Relaxed structures: Fm-3m PbSe(110) on Cmcm Ta3N5(001)

3 cells of PbSe(110) on 4 of Ta3N5(001), with [1-1-2] along [100]; the film is strained by +2.9% and −3.8% in the plane and +1.0% along its normal. The learned potential PET-MAD placed the film on the substrate, for up to three pairs of terminations. DFT then relaxed up to 6 Å on each side of the interface, with the rest of the substrate held and the rest of the film rigid, and the same atoms of each slab alone.

The strained slab of Fm-3m PbSe(110) alone (33 Pb and 33 Se atoms), relaxed in r2SCAN+rVV10:
66
Lattice="-7.7481 0 0 0 -10.2404 0 0 0 35.84" pbc="T T F"
Se -4.299 -6.993 7.028
Se -1.718 -3.579 7.028
Se -6.883 -0.165 7.028
Pb -2.026 -8.605 7.067
Pb -7.191 -5.192 7.066
Pb -4.61 -1.779 7.067
Pb -5.691 -8.658 8.994
Se -0.562 -7.015 9.014
Pb -3.109 -5.245 8.994
Se -5.727 -3.601 9.014
Pb -0.526 -1.831 8.994
Se -3.144 -0.188 9.014
Pb -1.901 -8.66 11.427
Se -4.294 -7.03 11.426
Pb -7.067 -5.246 11.427
Se -1.711 -3.616 11.425
Pb -4.484 -1.833 11.427
Se -6.877 -0.203 11.426
Pb -5.682 -8.701 13.533
Se -0.516 -6.995 13.533
Pb -3.099 -5.288 13.533
Se -5.682 -3.581 13.533
Pb -0.516 -1.874 13.533
Se -3.099 -0.168 13.533
Pb -1.808 -8.701 15.729
Se -4.39 -6.995 15.729
Pb -6.973 -5.288 15.729
Se -1.808 -3.581 15.729
Pb -4.39 -1.874 15.729
Se -6.973 -0.168 15.729
Pb -5.682 -8.701 17.924
Se -0.516 -6.995 17.924
Pb -3.099 -5.288 17.924
Se -5.682 -3.581 17.924
Pb -0.516 -1.874 17.924
Se -3.099 -0.168 17.924
Pb -1.808 -8.701 20.119
Se -4.39 -6.995 20.119
Pb -6.973 -5.288 20.119
Se -1.808 -3.581 20.119
Pb -4.39 -1.874 20.119
Se -6.973 -0.168 20.119
Pb -5.682 -8.701 22.314
Se -0.516 -6.995 22.314
Pb -3.099 -5.288 22.314
Se -5.682 -3.581 22.314
Pb -0.516 -1.874 22.314
Se -3.099 -0.168 22.314
Pb -1.898 -8.661 24.417
Se -4.3 -7.026 24.418
Pb -7.063 -5.248 24.417
Se -1.718 -3.612 24.418
Pb -4.48 -1.834 24.417
Se -6.883 -0.199 24.418
Pb -5.69 -8.661 26.846
Se -0.561 -7.016 26.834
Pb -3.107 -5.247 26.846
Se -5.726 -3.603 26.834
Pb -0.524 -1.834 26.846
Se -3.143 -0.189 26.834
Pb -2.025 -8.61 28.779
Se -4.3 -7 28.812
Pb -7.19 -5.196 28.779
Se -1.717 -3.587 28.812
Pb -4.608 -1.783 28.779
Se -6.882 -0.173 28.812
